Relaxed structures from a DFT study of the gas-phase oxygen transfer Ru(PhEt) + N2O → RuO(PhEt) + N2; PhEt: ethylbenzene

They can include metastable forms and fragments. Learned potentials proposed many of the starting structures.

A free molecule (8 C, 10 H, 1 O and 1 Ru atoms, singlet), relaxed in ωB97X-D3(BJ):
20
pbc="F F F"
Ru 0.146 1.161 1.056
C -1.274 0.54 -2.213
H -2.2 0.04 -1.887
H -1.234 1.533 -1.738
H -1.342 0.668 -3.305
C -0.029 -0.269 -1.853
H -0.088 -1.286 -2.283
H 0.859 0.205 -2.301
C 0.221 -0.406 -0.368
C 1.536 -0.238 0.168
H 2.353 0.031 -0.504
C 1.785 -0.337 1.561
H 2.783 -0.124 1.946
C 0.726 -0.594 2.453
H 0.9 -0.574 3.529
C -0.586 -0.743 1.953
H -1.422 -0.853 2.646
C -0.841 -0.658 0.556
H -1.869 -0.726 0.197
O -0.423 2.628 0.388

The products' complex (8 C, 10 H, 2 N, 1 O and 1 Ru atoms, triplet), relaxed in ωB97X-D3(BJ):
22
pbc="F F F"
Ru -0.946 0.921 -0.196
C -0.406 -2.429 1.3
H 0.193 -2.157 2.184
H -1.36 -1.88 1.341
H -0.618 -3.507 1.37
C 0.322 -2.119 -0.007
H 1.291 -2.648 -0.042
H -0.273 -2.5 -0.851
C 0.584 -0.648 -0.253
C 0.985 0.223 0.803
H 1.137 -0.16 1.812
C 1.187 1.598 0.528
H 1.44 2.277 1.345
C 1.006 2.114 -0.775
H 1.107 3.187 -0.949
C 0.625 1.263 -1.843
H 0.493 1.657 -2.851
C 0.421 -0.113 -1.571
H 0.084 -0.776 -2.37
N -2.751 3.313 0.808
N -2.127 2.484 0.457
O -2.392 -0.1 -0.241

The reactants' complex (8 C, 10 H, 2 N, 1 O and 1 Ru atoms, triplet), relaxed in ωB97X-D3(BJ):
22
pbc="F F F"
Ru -0.161 -0.407 1.469
C -1.607 0.72 -1.955
H -1.543 -0.169 -2.603
H -2.27 0.496 -1.106
H -2.08 1.519 -2.546
C -0.237 1.178 -1.464
H 0.424 1.388 -2.324
H -0.349 2.127 -0.916
C 0.487 0.208 -0.553
C 0.248 -1.198 -0.603
H -0.475 -1.607 -1.309
C 0.898 -2.062 0.314
H 0.665 -3.129 0.311
C 1.813 -1.541 1.264
H 2.274 -2.205 1.997
C 2.104 -0.151 1.282
H 2.8 0.253 2.02
C 1.451 0.715 0.376
H 1.64 1.79 0.416
N -1.686 -0.077 2.763
N -1.821 0.647 1.801
O -2.574 1.506 1.364

The reactants' complex (8 C, 10 H, 2 N, 1 O and 1 Ru atoms, triplet), relaxed in ωB97X-D3(BJ):
22
pbc="F F F"
Ru -0.411 0.613 -1.085
C 1.726 0.69 1.922
H 1.575 1.569 1.278
H 2.563 0.103 1.513
H 2.03 1.039 2.921
C 0.44 -0.132 2.016
H 0.599 -1.022 2.65
H -0.338 0.467 2.515
C -0.109 -0.593 0.683
C -1.518 -0.479 0.417
H -2.164 -0.048 1.184
C -2.067 -0.86 -0.832
H -3.133 -0.733 -1.029
C -1.19 -1.28 -1.862
H -1.573 -1.462 -2.867
C 0.205 -1.422 -1.605
H 0.872 -1.717 -2.417
C 0.74 -1.132 -0.325
H 1.813 -1.221 -0.151
N 0.004 2.122 -2.647
N 0.071 2.921 -1.784
O -0.134 2.578 -0.495
